Relaxed structures from a DFT study of interstitial Al in B4C (Cm)

They can include metastable forms and reference structures, such as a clean host or a free molecule. Learned potentials proposed many of the starting structures, and made any amorphous part.

A periodic cell (1 Al, 252 B and 63 C atoms, charge +3), relaxed in r2SCAN:
316
Lattice="1.4589 0 13.2618 -10.6971 -8.391 -4.4211 10.6971 -8.391 4.4211" pbc="T T T"
B -8.312 -9.154 -3.104
B -8.319 -7.42 -3.073
B -5.375 -7.01 -2.151
B -5.34 -9.749 -2.138
B -4.47 -11.188 -1.631
B -8.882 -8.343 -1.619
B -4.503 -5.591 -1.634
B -6.254 -11.188 -1.491
B -6.297 -5.586 -1.518
C -5.245 -8.387 -1.321
B -2.235 -5.607 -0.868
B -2.198 -11.188 -0.838
B -6.578 -8.349 -0.815
C -3.543 -11.188 -0.341
C -7.932 -8.383 -0.348
C -3.56 -5.595 -0.34
C -2.644 -13.98 -0.028
B -4.371 -8.391 0
C -2.644 -8.395 -0.028
C -2.649 -2.797 -0.031
B 0.865 -15.308 0.509
B 0.873 -12.616 0.521
B -3.503 -12.547 0.522
B -3.503 -9.829 0.522
B 0.873 -9.76 0.521
B -7.88 -9.741 0.517
B 0.865 -7.068 0.509
B -7.881 -7.018 0.524
B -3.507 -6.955 0.522
B -3.511 -4.235 0.519
B 0.817 -4.244 0.474
B 0.818 -1.35 0.473
B -2.006 -14.869 1.34
B -1.997 -13.076 1.343
B 2.383 -12.086 1.342
B -6.37 -10.284 1.337
B 2.382 -10.289 1.343
B -1.997 -9.299 1.343
B -2.006 -7.506 1.34
B 2.378 -6.564 1.348
B -6.37 -6.493 1.34
B 2.385 -4.83 1.317
B -2.006 -3.697 1.334
Al 2.1 -2.797 1.336
B -2.006 -1.896 1.334
B -0.588 -15.838 1.426
B -0.572 -12.095 1.428
B -0.573 -10.281 1.428
B -4.947 -9.302 1.427
B -4.95 -7.485 1.429
B -0.587 -6.538 1.425
B -0.611 -4.721 1.419
B -0.61 -0.873 1.419
B 0.933 -15.322 2.274
B -3.436 -12.558 2.271
B 0.943 -12.603 2.269
B 5.324 -12.557 2.27
B -7.809 -9.763 2.265
B -3.435 -9.817 2.271
B 0.943 -9.772 2.27
B 5.325 -9.818 2.27
B 0.933 -7.053 2.274
B -7.808 -7.014 2.27
B -3.435 -6.971 2.271
B 5.321 -6.974 2.27
B 0.878 -4.262 2.282
B -3.432 -4.221 2.271
B 5.357 -4.235 2.283
B 0.879 -1.332 2.282
B -2.562 -13.979 2.79
B 1.82 -11.188 2.79
B -2.562 -8.396 2.79
B 6.194 -8.393 2.788
B 1.814 -5.641 2.802
B -2.554 -2.797 2.782
B 0.021 -11.188 2.899
B -4.357 -8.394 2.899
B 4.4 -8.399 2.903
B -0.007 -5.642 2.91
C 1.065 -13.97 3.104
C -3.304 -11.188 3.099
C 5.451 -11.188 3.098
C -7.68 -8.394 3.092
C 1.064 -8.405 3.104
C -3.303 -5.595 3.093
C 5.452 -5.597 3.1
C 1.095 -2.797 3.06
B -0.27 -2.797 3.55
B -0.276 -13.95 3.593
B -4.646 -11.188 3.571
B 4.106 -11.188 3.573
B -9.023 -8.376 3.567
B -0.276 -8.425 3.593
B 8.462 -8.377 3.553
B -4.647 -5.592 3.57
B 4.119 -5.635 3.606
C -1.618 -13.982 4.08
C -5.989 -11.188 4.075
C 2.768 -11.188 4.079
C -1.618 -8.394 4.08
C 7.137 -8.39 4.081
C -5.984 -5.596 4.078
C 2.765 -5.602 4.073
C -1.591 -2.797 4.071
B 1.944 -13.978 4.42
C 3.677 -13.979 4.392
B -2.433 -11.188 4.417
C -0.7 -11.188 4.39
B 6.316 -11.188 4.418
B -6.811 -8.392 4.412
C -5.079 -8.393 4.39
B 1.944 -8.398 4.42
C 3.677 -8.396 4.392
B -2.44 -5.598 4.416
C -0.708 -5.608 4.396
B 6.326 -5.594 4.421
B 1.958 -2.797 4.426
C 3.686 -2.797 4.393
B -1.56 -12.621 4.942
B 2.818 -12.544 4.943
B -5.933 -9.826 4.933
B -1.561 -9.755 4.942
B 2.818 -9.831 4.943
B 7.186 -9.75 4.94
B -5.938 -6.954 4.937
B -1.565 -7.038 4.944
B 2.816 -6.967 4.945
B 7.19 -7.029 4.943
B -1.556 -4.165 4.939
B 2.818 -4.244 4.939
B -0.05 -15.874 5.762
B 4.327 -13.083 5.762
B -0.047 -12.087 5.757
B -0.047 -10.288 5.757
B -4.421 -9.291 5.754
B 4.327 -9.291 5.762
B -7.382 -7.479 5.849
B -4.426 -7.491 5.759
B 4.326 -7.49 5.761
B -0.049 -6.501 5.762
B 5.747 -6.501 5.85
B -3.003 -4.683 5.848
B -0.05 -4.699 5.757
B 5.749 -4.684 5.849
B 1.369 -3.709 5.841
B 4.327 -3.7 5.758
B 1.368 -1.886 5.841
B -0.049 -0.893 5.756
B 1.372 -14.889 5.851
B 1.374 -13.074 5.851
B -3.001 -12.096 5.851
B 5.748 -12.097 5.852
B -3.002 -10.28 5.852
B 5.748 -10.28 5.852
B -7.379 -9.304 5.854
B 1.375 -9.303 5.851
B 1.372 -7.487 5.851
B -3.004 -6.503 5.851
B -1.481 -12.611 6.688
B 2.892 -12.56 6.692
B -5.861 -9.804 6.685
B -1.481 -9.765 6.688
B 2.892 -9.815 6.691
B 7.264 -9.763 6.692
B -5.859 -6.959 6.685
B -1.485 -7.016 6.69
B 2.888 -6.97 6.691
B 7.263 -7.013 6.692
B -1.482 -4.171 6.687
B 2.889 -4.221 6.686
B 3.766 -13.985 7.208
B -0.603 -11.188 7.204
B -4.987 -8.385 7.208
B 3.766 -8.391 7.208
B -0.609 -5.594 7.207
B 3.763 -2.797 7.203
B 1.969 -13.983 7.322
B -2.393 -11.188 7.312
B 6.344 -11.188 7.324
B -6.782 -8.371 7.312
B 1.969 -8.393 7.322
B 10.69 -8.344 7.331
B -2.406 -5.592 7.32
B 6.34 -5.591 7.32
B 1.968 -2.797 7.316
C -1.346 -13.983 7.512
C -5.683 -11.188 7.515
C 3.023 -11.188 7.516
C -1.346 -8.392 7.512
C 7.394 -8.389 7.514
C -5.727 -5.593 7.514
C 3.017 -5.59 7.513
C -1.349 -2.797 7.512
B 1.681 -11.188 7.991
B -2.69 -8.368 7.97
B 6.05 -8.392 7.991
B 1.674 -5.608 7.989
C 0.341 -11.188 8.495
C -4.029 -8.383 8.491
C 4.713 -8.389 8.499
C 0.337 -5.595 8.499
B -0.483 -13.982 8.834
C 1.249 -13.982 8.812
B -4.807 -11.187 8.81
C -3.1 -11.188 8.809
B 3.891 -11.188 8.835
C 5.624 -11.187 8.813
B -0.483 -8.394 8.835
C 1.249 -8.393 8.811
B 8.257 -8.387 8.837
C 9.989 -8.376 8.817
C -7.519 -8.345 8.794
B -4.859 -5.585 8.833
C -3.126 -5.591 8.813
B 3.886 -5.593 8.833
C 5.618 -5.591 8.811
B -0.486 -2.797 8.836
C 1.248 -2.797 8.812
B -3.942 -12.641 9.342
B -3.942 -9.734 9.342
B 0.386 -15.417 9.358
B 4.764 -12.624 9.361
B 0.391 -12.545 9.358
B 0.391 -9.83 9.358
B 4.763 -9.752 9.361
B 9.141 -9.82 9.36
B -3.986 -7.022 9.361
B 0.385 -6.959 9.358
B 4.759 -7.031 9.358
B 9.132 -6.947 9.364
B -3.985 -4.152 9.36
B 0.385 -4.237 9.359
B 4.764 -4.159 9.354
B 0.384 -1.356 9.359
B 1.894 -14.882 10.179
B 1.898 -13.082 10.179
B -2.457 -12.091 10.179
B 6.273 -12.087 10.18
B -2.458 -10.284 10.179
B 6.273 -10.288 10.181
B 1.899 -9.293 10.179
B 1.894 -7.493 10.179
B -2.477 -6.493 10.182
B 6.271 -6.493 10.18
B -2.479 -4.692 10.183
B 6.275 -4.693 10.175
B 1.891 -3.698 10.181
B 1.891 -1.895 10.181
B -1.059 -14.889 10.267
B -1.047 -13.077 10.269
B 3.32 -12.096 10.269
B 3.32 -10.28 10.269
B -5.337 -10.235 10.265
B -1.046 -9.3 10.268
B 7.694 -9.302 10.269
B -1.059 -7.487 10.267
B 7.692 -7.482 10.272
B -5.423 -6.481 10.27
B 3.316 -6.507 10.27
B 3.317 -4.681 10.276
B -1.057 -3.707 10.271
B -1.058 -1.887 10.271
B 0.455 -15.397 11.103
B 0.462 -12.559 11.109
B 4.837 -12.608 11.108
B 0.463 -9.817 11.109
B 4.837 -9.768 11.109
B 9.215 -9.814 11.108
B 0.455 -6.979 11.103
B 4.839 -7.025 11.106
B 9.212 -6.968 11.111
B 0.457 -4.225 11.111
B 4.836 -4.18 11.106
B 0.457 -1.369 11.111
B 1.334 -13.979 11.623
B 5.712 -11.188 11.628
B 1.334 -8.397 11.623
B 10.088 -8.39 11.628
B 5.71 -5.599 11.629
B 1.315 -2.797 11.624
B -0.462 -13.98 11.741
B 3.915 -11.188 11.742
B -0.462 -8.396 11.741
B 8.291 -8.393 11.741
B 3.915 -5.614 11.733
B -0.473 -2.797 11.745
C 0.596 -11.188 11.934
C 4.97 -8.392 11.935
C 0.574 -5.603 11.926
B 3.612 -2.797 12.127
B 3.623 -13.948 12.394
B 8.001 -11.187 12.404
B 3.623 -8.427 12.394
B 8.007 -5.616 12.391
C 2.286 -13.969 12.91
C 6.665 -11.188 12.915
C 2.286 -8.407 12.91
C 11.034 -8.389 12.92
C 6.668 -5.602 12.912
C 2.345 -2.797 12.908
B 1.417 -16.727 13.242
C 3.194 -11.187 13.236
C 7.571 -8.393 13.234
B 1.417 -5.648 13.242
C 3.178 -5.639 13.215
B 1.459 -11.188 13.257
B 5.839 -8.399 13.254
B 6.713 -9.833 13.781
B 6.711 -6.963 13.782
B 8.218 -9.292 14.603
B 8.219 -7.491 14.603
B 5.267 -13.066 14.69
B 5.268 -9.31 14.689
B 5.274 -7.504 14.691
B 5.36 -3.75 14.686
C 11.271 -8.381 16.347

A periodic cell (1 Al, 96 B and 24 C atoms, charge -1), relaxed in r2SCAN with forces of up to 0.23 eV/Å left:
121
Lattice="-4.8622 0 8.8409 -8.7521 -5.594 -0.0004 8.7521 -5.594 0.0004" pbc="T T T"
B -4.39 -8.39 0.027
C -2.657 -8.39 0.007
B 0.016 -5.612 0.012
B 5.321 -6.947 0.391
B 0.886 -9.752 0.538
B -3.517 -6.95 0.55
B 0.897 -7.036 0.541
B -3.492 -4.243 0.458
B 5.24 -4.234 0.544
B 0.888 -4.171 0.566
B 0.901 -1.424 0.563
B 3.86 -7.426 1.212
B -1.937 -1.89 1.24
B 2.409 -6.478 1.34
B -4.936 -3.686 1.317
B -1.961 -3.714 1.259
B -0.574 -10.276 1.429
B -2.022 -9.303 1.377
B -2.013 -7.489 1.378
B -6.358 -6.49 1.383
B -0.563 -6.518 1.442
B -6.359 -4.695 1.352
B -0.559 -4.71 1.421
B 2.389 -4.694 1.383
B -0.546 -0.896 1.413
B -4.952 -7.479 1.46
B 3.797 -3.702 1.457
B 5.421 -6.912 2.103
B -3.407 -4.213 2.189
B 0.944 -9.766 2.283
B 0.959 -7.024 2.286
B -3.47 -6.939 2.318
B 5.271 -4.257 2.317
B 0.937 -4.186 2.301
B 0.939 -1.417 2.294
B -2.511 -2.773 2.625
B -4.398 -2.642 2.592
B -2.579 -8.397 2.807
B -6.94 -5.601 2.832
B 1.834 -5.589 2.849
B -4.37 -8.393 2.932
B -8.744 -5.594 2.891
B 0.025 -5.611 2.901
C 1.071 -8.395 3.103
C 5.319 -5.662 3.075
C -3.41 -5.531 3.136
C 1.022 -2.799 3.135
B -0.255 -8.405 3.613
B 3.929 -6.128 3.625
B -0.334 -2.819 3.57
B -4.764 -5.22 3.783
C -5.139 -2.05 3.8
C -1.612 -8.407 4.084
C -6.076 -5.715 4.147
C -1.684 -2.804 4.082
C 2.698 -5.479 4.182
B -6.602 -2.764 4.289
C -5.088 -8.393 4.422
C -9.475 -5.607 4.369
B -2.46 -5.615 4.426
C -0.704 -5.614 4.386
B 6.229 -5.627 4.389
Al -3.679 -3.349 4.356
B 1.91 -2.803 4.462
B -1.581 -9.789 4.917
B -1.564 -7.051 4.942
B -5.806 -4.31 4.912
B -1.56 -1.411 4.945
B -5.958 -7.007 4.966
B 2.776 -6.83 4.988
B -1.53 -4.209 4.968
B 2.814 -4.186 4.959
B -0.026 -6.529 5.746
B -8.774 -4.713 5.718
B -3.017 -10.298 5.847
B -4.43 -9.293 5.779
B -4.438 -7.502 5.783
B 1.401 -7.545 5.804
B -8.796 -6.512 5.765
B -0.022 -4.715 5.768
B -7.307 -3.716 5.787
B -7.387 -7.506 5.891
B -2.998 -6.526 5.872
B 1.38 -3.708 5.891
B -4.338 -1.995 5.907
B -2.99 -0.922 5.904
B -2.953 -4.747 5.982
B -4.367 -3.772 6.077
B -1.475 -9.788 6.651
B -5.871 -6.994 6.718
B -1.47 -7.035 6.677
B -5.856 -4.278 6.72
B -1.439 -4.191 6.718
B 2.898 -4.222 6.712
B -5.793 -1.398 6.679
B -1.47 -1.432 6.697
B -4.984 -8.399 7.235
B -9.35 -5.602 7.191
B -0.572 -5.613 7.199
B -11.138 -5.594 7.33
B -6.729 -2.838 7.294
B -4.986 -2.833 7.34
B -6.789 -8.403 7.365
B -2.354 -5.633 7.368
C -1.348 -8.419 7.452
C 3.075 -5.614 7.512
C -1.37 -2.809 7.529
C -5.728 -5.641 7.556
B 1.727 -5.561 7.934
B -2.679 -8.41 7.977
B -7.076 -5.616 7.975
B -2.714 -2.8 8.035
C -4.008 -8.393 8.512
C -8.415 -5.614 8.482
C 0.394 -5.555 8.45
C -4.028 -2.795 8.607
B -0.441 -8.39 8.726
C -7.465 -2.824 8.727
B -13.587 -5.594 8.838
C -11.861 -5.598 8.83
C -3.12 -5.59 8.836

A periodic cell (1 Al, 96 B and 24 C atoms, net moment 1 μB), relaxed in r2SCAN with forces of up to 0.18 eV/Å left:
121
Lattice="-4.8622 0 8.8409 -8.7521 -5.594 -0.0004 8.7521 -5.594 0.0004" pbc="T T T"
B -4.385 -8.389 0.028
C -2.653 -8.398 0
C -7.042 -5.601 0.006
B 0.007 -5.589 0.03
C 1.727 -5.589 -0.001
B 8.72 -5.598 0.003
B 4.063 -8.459 0.209
B 5.107 -6.965 0.486
B 5.231 -4.23 0.535
B 0.846 -4.147 0.55
B 0.842 -9.766 0.559
B -3.518 -6.981 0.556
B 0.868 -7.029 0.559
B 0.857 -1.426 0.554
B -3.638 -4.288 0.653
B -1.953 -1.954 1.308
B -2.011 -9.294 1.36
B -2.004 -7.493 1.367
B -6.39 -6.503 1.386
B 2.362 -6.474 1.39
B -6.428 -4.724 1.417
B 2.363 -4.679 1.362
B -2.068 -3.799 1.396
B -0.598 -10.286 1.455
B -4.96 -7.481 1.472
B 3.749 -7.48 1.522
B -0.573 -6.505 1.463
B -0.6 -4.702 1.473
B 3.793 -3.696 1.461
B -0.584 -0.909 1.499
B -5.058 -3.774 1.581
B 0.912 -9.774 2.305
B -3.441 -6.977 2.306
B 0.937 -7.007 2.302
B 5.331 -6.986 2.254
B -3.479 -4.263 2.341
B 0.927 -4.16 2.297
B 5.316 -4.22 2.287
B 0.931 -1.426 2.307
B -2.565 -8.393 2.812
B -6.962 -5.604 2.836
B 1.81 -5.571 2.813
B -2.57 -2.83 2.775
B -4.358 -8.393 2.936
B -8.735 -5.593 2.929
B 0.024 -5.59 2.934
B -4.369 -2.821 2.933
C 1.078 -8.39 3.117
C 5.475 -5.611 3.097
C 1.074 -2.795 3.133
C -3.309 -5.634 3.157
B 4.128 -5.56 3.54
B -0.271 -8.378 3.574
B -4.656 -5.604 3.605
B -0.281 -2.803 3.566
C -1.603 -8.385 4.101
C -5.998 -5.586 4.113
C 2.797 -5.548 4.065
C -1.617 -2.793 4.077
C -5.076 -8.374 4.427
B 1.98 -8.358 4.401
B -11.174 -5.595 4.413
C -9.446 -5.59 4.407
B -2.418 -5.6 4.448
C -0.691 -5.583 4.417
C -5.045 -2.798 4.389
B -6.806 -8.381 4.452
B -1.57 -9.747 4.948
B 2.893 -6.919 4.887
B -1.538 -1.438 4.94
B -1.541 -7.024 4.97
B -5.932 -6.942 4.983
B -5.899 -4.234 4.961
B -1.547 -4.152 4.955
B 2.823 -4.215 4.976
B -4.351 -1.895 5.704
B -3.026 -10.29 5.849
B -4.435 -9.279 5.793
B -4.417 -7.477 5.8
B 1.462 -7.404 5.788
B -8.789 -6.504 5.783
B -0.017 -6.463 5.785
B -8.812 -4.713 5.77
B -0.033 -4.677 5.788
B -7.304 -3.655 5.83
B -4.378 -3.7 5.758
B -2.972 -0.909 5.836
B -7.366 -7.475 5.885
B -2.99 -6.493 5.883
B -2.976 -4.688 5.865
B 1.383 -3.692 5.887
B 3.058 -6.854 6.594
B -1.548 -9.8 6.689
B -5.865 -6.952 6.735
B -1.473 -6.984 6.709
B -5.797 -4.192 6.719
B -1.475 -4.168 6.711
B 2.886 -4.215 6.74
B -1.49 -1.438 6.694
B -4.978 -8.38 7.243
B -9.385 -5.63 7.224
B -4.866 -2.758 7.167
B -11.187 -5.611 7.339
B -2.394 -5.588 7.349
B -0.575 -5.57 7.253
B -6.554 -2.589 7.253
B -6.782 -8.391 7.358
C -1.407 -8.397 7.483
C 2.998 -5.571 7.51
C -1.351 -2.792 7.533
C -5.757 -5.564 7.564
Al -8.3 -3.427 7.649
B -2.678 -2.795 8.044
B -2.682 -8.418 8.111
B 1.696 -6.048 8.144
B -7.064 -5.593 8.167
C -8.467 -5.62 8.525
C -4.022 -2.783 8.526
C -4.043 -8.394 8.551
C 0.306 -5.546 8.56
C -7.157 -1.959 8.57

A periodic cell (1 Al, 96 B and 24 C atoms, charge +1), relaxed in r2SCAN with forces of up to 0.27 eV/Å left:
121
Lattice="-4.8622 0 8.8409 -8.7521 -5.594 -0.0004 8.7521 -5.594 0.0004" pbc="T T T"
B -4.405 -8.375 0.026
B 0.023 -5.635 0.026
B 0.859 -9.777 0.494
B 0.898 -7.068 0.528
B 5.114 -6.8 0.537
B 5.237 -4.183 0.523
B 0.867 -1.414 0.525
B -3.517 -6.978 0.552
B -3.428 -4.343 0.606
B 0.915 -4.202 0.564
B -6.37 -6.509 1.34
B 2.403 -6.518 1.346
B -6.361 -4.71 1.29
B -1.957 -1.959 1.287
B -0.584 -10.288 1.416
B -2.002 -9.294 1.351
B -2.001 -7.502 1.364
B 3.824 -7.516 1.435
B 2.414 -4.707 1.357
B -4.888 -3.742 1.375
B -4.953 -7.482 1.463
B -0.55 -6.546 1.451
B 3.808 -3.69 1.457
B -0.571 -0.914 1.455
B -0.524 -4.78 1.566
B -2.041 -3.931 1.597
B 0.951 -9.78 2.235
B -3.436 -6.987 2.302
B 0.968 -7.039 2.272
B 0.984 -4.186 2.312
B 5.325 -4.22 2.278
B -3.408 -1.39 2.26
B 0.948 -1.427 2.272
B -3.487 -4.293 2.357
B -2.555 -8.399 2.809
B -6.93 -5.595 2.77
B 1.858 -5.605 2.793
B -2.553 -2.831 2.806
B -4.355 -8.398 2.934
B -8.722 -5.59 2.897
B -4.333 -2.816 2.88
B 0.075 -5.635 2.959
C 1.082 -8.416 3.055
C 5.492 -5.612 3.085
C 1.078 -2.8 3.109
C -3.324 -5.66 3.172
B 4.152 -5.548 3.544
B -0.259 -8.408 3.553
B -4.662 -5.639 3.622
B -0.263 -2.784 3.598
C -1.587 -8.383 4.086
C -6.014 -5.593 4.077
C 2.815 -5.548 4.051
C -1.605 -2.783 4.09
B 1.965 -8.38 4.344
C -5.052 -2.795 4.334
B -6.809 -8.384 4.44
C -5.083 -8.379 4.423
B -11.16 -5.583 4.409
C -9.435 -5.583 4.396
B -2.418 -5.611 4.444
C -0.69 -5.587 4.417
B 2.875 -6.929 4.843
B -1.551 -9.74 4.948
B -5.935 -4.222 4.889
B -1.557 -4.151 4.95
B -1.54 -1.423 4.943
B -1.539 -7.036 4.964
B -5.95 -6.941 4.963
B 2.81 -4.224 4.971
B 1.412 -7.413 5.698
B -4.404 -3.699 5.703
B -4.374 -1.875 5.662
B -3.002 -10.264 5.847
B -4.445 -9.293 5.794
B -4.428 -7.486 5.784
B -8.801 -6.485 5.775
B -0.034 -6.461 5.765
B -8.799 -4.684 5.763
B -2.996 -4.696 5.85
B -0.051 -4.669 5.784
B -7.382 -3.668 5.783
B -2.977 -0.891 5.825
B -7.386 -7.47 5.871
B -2.989 -6.513 5.875
B 1.366 -3.691 5.878
B 2.982 -6.883 6.553
B -5.856 -4.19 6.614
B -1.482 -9.755 6.698
B -5.873 -6.957 6.715
B -1.463 -7.016 6.709
B -1.501 -4.161 6.703
B 2.849 -4.242 6.741
B -1.496 -1.416 6.692
B -4.945 -2.739 7.072
B -6.793 -2.618 7.093
B -4.994 -8.392 7.23
B -9.382 -5.595 7.219
B -0.607 -5.566 7.236
B -11.172 -5.59 7.309
B -2.401 -5.6 7.323
B -6.795 -8.396 7.357
C -1.31 -8.39 7.536
C 2.903 -5.635 7.516
C -1.401 -2.784 7.544
C -5.765 -5.519 7.559
B -2.655 -8.407 8.007
B -7.141 -5.727 7.963
B -2.75 -2.816 8.002
B 1.541 -6.104 8.088
C -4.012 -8.404 8.493
C -8.452 -5.65 8.512
C -4.109 -2.805 8.505
C -7.413 -2.092 8.493
C 0.261 -5.479 8.553
C -7.521 -8.389 8.836
C -11.905 -5.609 8.787
C -3.119 -5.611 8.817
B 3.829 -5.614 8.809
Al -6.035 -3.571 8.751
B -9.071 -2.785 8.786

A periodic cell (96 B and 24 C atoms), relaxed in HSE06:
120
Lattice="-4.8622 0 8.8409 -8.7521 -5.594 -0.0004 8.7521 -5.594 0.0004" pbc="T T T"
B 0.872 -9.752 0.523
B -3.504 -6.955 0.523
B 0.875 -7.03 0.522
B 5.248 -6.955 0.524
B -3.501 -4.232 0.522
B 0.872 -4.158 0.523
B 5.251 -4.232 0.523
B 0.875 -1.435 0.522
B -1.997 -9.291 1.344
B -1.998 -7.492 1.343
B -6.373 -6.494 1.344
B 2.379 -6.494 1.345
B -6.374 -4.695 1.343
B 2.378 -4.695 1.343
B -1.997 -3.697 1.344
B -1.998 -1.898 1.343
B -0.569 -10.28 1.43
B -4.945 -7.483 1.43
B 3.807 -7.483 1.43
B -0.568 -6.501 1.432
B -0.569 -4.686 1.43
B -4.944 -3.704 1.431
B 3.808 -3.704 1.432
B -0.568 -0.907 1.432
B 0.944 -9.765 2.272
B -3.432 -6.968 2.272
B 0.945 -7.016 2.271
B 5.32 -6.968 2.273
B -3.431 -4.219 2.271
B 0.944 -4.171 2.272
B 5.321 -4.219 2.271
B 0.945 -1.422 2.271
B -2.556 -8.39 2.79
B -6.932 -5.593 2.789
B 1.82 -5.593 2.79
B -2.556 -2.796 2.79
B -4.352 -8.392 2.906
B -8.728 -5.595 2.905
B 0.024 -5.595 2.906
B -4.352 -2.798 2.906
C 1.076 -8.391 3.097
C -3.3 -5.594 3.097
C 5.452 -5.594 3.098
C 1.076 -2.797 3.097
B -0.27 -8.391 3.572
B -4.646 -5.594 3.572
B 4.106 -5.594 3.573
B -0.27 -2.797 3.572
C -1.61 -8.39 4.082
C -5.986 -5.593 4.082
C 2.766 -5.593 4.082
C -1.61 -2.796 4.082
C -5.078 -8.39 4.398
C -9.454 -5.593 4.398
B -2.43 -5.595 4.418
C -0.702 -5.593 4.399
B -6.806 -2.798 4.418
C -5.078 -2.796 4.398
B 1.946 -2.798 4.419
B -2.43 -0.001 4.418
B -1.559 -9.752 4.944
B -5.935 -6.955 4.944
B -1.556 -7.03 4.943
B 2.817 -6.955 4.944
B -5.932 -4.233 4.943
B -1.559 -4.158 4.944
B 2.82 -4.233 4.943
B -1.556 -1.435 4.943
B -4.428 -9.291 5.765
B -4.429 -7.492 5.763
B -8.804 -6.494 5.765
B -0.052 -6.494 5.765
B -8.805 -4.695 5.763
B -0.053 -4.695 5.763
B -4.428 -3.697 5.765
B -4.429 -1.898 5.763
B -3 -10.28 5.851
B -7.376 -7.483 5.85
B 1.376 -7.483 5.851
B -2.999 -6.501 5.852
B -3 -4.686 5.851
B -7.375 -3.704 5.852
B 1.377 -3.704 5.852
B -2.999 -0.907 5.852
B -1.487 -9.765 6.693
B -5.863 -6.968 6.693
B -1.486 -7.016 6.692
B 2.889 -6.968 6.693
B -5.862 -4.219 6.691
B -1.487 -4.171 6.693
B 2.89 -4.219 6.692
B -1.486 -1.423 6.692
B -4.987 -8.39 7.21
B -9.363 -5.593 7.21
B -0.611 -5.593 7.21
B -4.987 -2.796 7.21
B -6.783 -8.392 7.326
B -11.159 -5.595 7.326
B -2.407 -5.595 7.326
B -6.783 -2.798 7.326
C -1.356 -8.391 7.518
C -5.732 -5.594 7.517
C 3.021 -5.594 7.518
C -1.355 -2.797 7.518
B -2.701 -8.391 7.993
B -7.077 -5.594 7.993
B 1.675 -5.594 7.993
B -2.701 -2.797 7.993
C -4.041 -8.39 8.502
C -8.417 -5.593 8.502
C 0.335 -5.593 8.503
C -4.041 -2.796 8.502
C -7.509 -8.39 8.819
C -11.885 -5.593 8.818
B -4.861 -5.595 8.839
C -3.133 -5.593 8.819
B -9.237 -2.798 8.839
C -7.509 -2.796 8.819
B -0.485 -2.798 8.839
B -4.861 -0.001 8.839

A periodic cell (1 Al, 96 B and 24 C atoms, charge +3), relaxed in HSE06:
121
Lattice="-4.8622 0 8.8409 -8.7521 -5.594 -0.0004 8.7521 -5.594 0.0004" pbc="T T T"
B 0.86 -9.749 0.515
B -3.513 -6.962 0.511
B 0.863 -7.034 0.514
B 5.197 -6.934 0.506
B -3.552 -4.254 0.504
B 0.901 -4.169 0.508
B 5.242 -4.228 0.511
B 0.904 -1.426 0.509
B -2.005 -9.291 1.327
B -2.005 -7.496 1.324
B -6.354 -6.48 1.334
B 2.368 -6.505 1.339
B -6.384 -4.686 1.337
B 2.398 -4.711 1.333
B -2.086 -3.721 1.292
B -2.087 -1.877 1.292
B -0.58 -10.266 1.427
B -4.946 -7.484 1.426
B 3.786 -7.485 1.434
B -0.58 -6.515 1.428
B -0.559 -4.723 1.42
B -4.966 -3.702 1.434
B 3.806 -3.704 1.428
B -0.559 -0.87 1.424
B 0.936 -9.753 2.269
B -7.744 -6.981 2.295
B -3.431 -6.971 2.257
B 0.936 -7.029 2.267
B 5.289 -6.954 2.279
B -3.462 -4.234 2.277
B 1.006 -4.206 2.296
B 5.322 -4.217 2.257
Al -0.566 -2.798 2.343
B -2.55 -8.391 2.774
B -6.926 -5.563 2.797
B 1.826 -5.624 2.796
B -2.607 -2.796 2.827
B -4.332 -8.391 2.894
B -8.734 -5.568 2.915
B 0.019 -5.621 2.915
B -4.384 -2.798 2.919
C 1.066 -8.391 3.094
C -3.305 -5.601 3.084
C 5.447 -5.587 3.086
C 1.119 -2.796 3.163
B -0.276 -8.391 3.583
B -4.647 -5.597 3.568
B 4.105 -5.589 3.568
C -1.621 -8.391 4.074
C -5.985 -5.582 4.08
C 2.766 -5.604 4.079
C -1.506 -2.795 4.122
B -6.676 -8.392 4.376
C -5.013 -8.389 4.402
B 1.936 -8.391 4.415
C -9.477 -5.575 4.387
B -2.453 -5.604 4.411
C -0.725 -5.611 4.386
B 6.299 -5.586 4.412
C -5.092 -2.796 4.405
B 0.094 -2.799 4.402
B -1.575 -9.746 4.938
B -1.573 -7.036 4.936
B 2.809 -6.96 4.945
B -5.915 -6.934 4.933
B 2.838 -4.254 4.932
B -5.941 -4.227 4.944
B -1.607 -4.171 4.944
B -1.603 -1.423 4.943
B -8.852 -6.486 5.71
B -0.101 -4.704 5.707
B -4.433 -9.3 5.763
B -7.391 -7.498 5.79
B -4.432 -7.486 5.762
B 1.365 -7.482 5.843
B -0.058 -6.503 5.751
B -8.81 -4.687 5.75
B -7.388 -3.703 5.844
B -4.443 -3.697 5.77
B 1.361 -3.685 5.792
B -4.442 -1.899 5.768
B -3.012 -10.281 5.853
B -3.011 -6.5 5.854
B -3.029 -4.691 5.852
B -3.028 -0.901 5.854
B -1.49 -9.766 6.687
B -5.874 -6.958 6.688
B -1.488 -7.015 6.685
B 2.875 -6.97 6.692
B -5.877 -4.216 6.69
B -1.51 -4.173 6.687
B 2.877 -4.229 6.686
B -1.509 -1.42 6.686
B -5.022 -8.391 7.208
B -9.368 -5.602 7.198
B -0.614 -5.583 7.197
B -5.002 -2.796 7.215
B -6.818 -8.39 7.308
B -11.164 -5.595 7.318
B -2.411 -5.593 7.318
B -6.8 -2.797 7.312
C -1.374 -8.39 7.509
C -5.745 -5.592 7.512
C 3.009 -5.594 7.512
C -1.359 -2.796 7.498
B -2.728 -8.39 7.969
B -7.092 -5.595 7.981
B 1.661 -5.593 7.981
B -2.706 -2.796 7.971
C -4.069 -8.391 8.491
C -8.432 -5.603 8.488
C 0.32 -5.586 8.489
C -4.043 -2.797 8.509
C -7.528 -8.391 8.799
B -0.512 -8.392 8.827
C -11.882 -5.588 8.813
B -4.86 -5.599 8.821
C -3.129 -5.599 8.812
B 3.891 -5.593 8.822
C -7.554 -2.796 8.787
B -0.501 -2.799 8.83
